Relaxed surfaces of Sr2Ge (Pnma)

Miller indices refer to the conventional cell with roughly a = 8.2 Å, b = 5.2 Å, c = 9.6 Å. A slab's termination, or an adsorbate's site, needn't be the most stable one. Unless it was free, the lattice is the bulk crystal's, which may come from another functional.

A (001) slab with OH added as an adsorbate (Ge4HOSr8), relaxed in RPBE with the first 6 atoms held:
14
Lattice="5.2607 0 0 0 8.3348 0 0 0 23.6533" pbc="T T F"
Sr 1.315 3.814 6.51
Sr 3.946 7.339 7.139
Ge 3.946 2.154 7.384
Ge 1.315 6.221 8.828
Sr 1.315 1.202 9.055
Sr 3.946 4.277 9.677
Sr 3.93 0.159 11.483
Ge 1.356 2.116 12.197
Sr 1.322 5.439 12.183
Ge 3.916 6.363 13.761
Sr 4.09 3.14 14.212
Sr 1.102 8.284 14.806
O 5.051 1.678 15.907
H 4.925 1.78 16.862

A (001) slab with OH added as an adsorbate (Ge4HOSr8), relaxed in RPBE with the first 6 atoms held:
14
Lattice="5.2607 0 0 0 8.3348 0 0 0 23.6533" pbc="T T F"
Sr 1.315 3.814 6.51
Sr 3.946 7.339 7.139
Ge 3.946 2.154 7.384
Ge 1.315 6.221 8.828
Sr 1.315 1.202 9.055
Sr 3.946 4.277 9.677
Sr 3.946 0.037 11.423
Ge 1.315 2.018 12.212
Sr 1.315 5.367 12.194
Ge 3.946 6.25 13.711
Sr 3.946 3.006 14.087
Sr 1.315 8.289 14.808
O 3.946 1.184 15.69
H 3.946 1.28 16.657
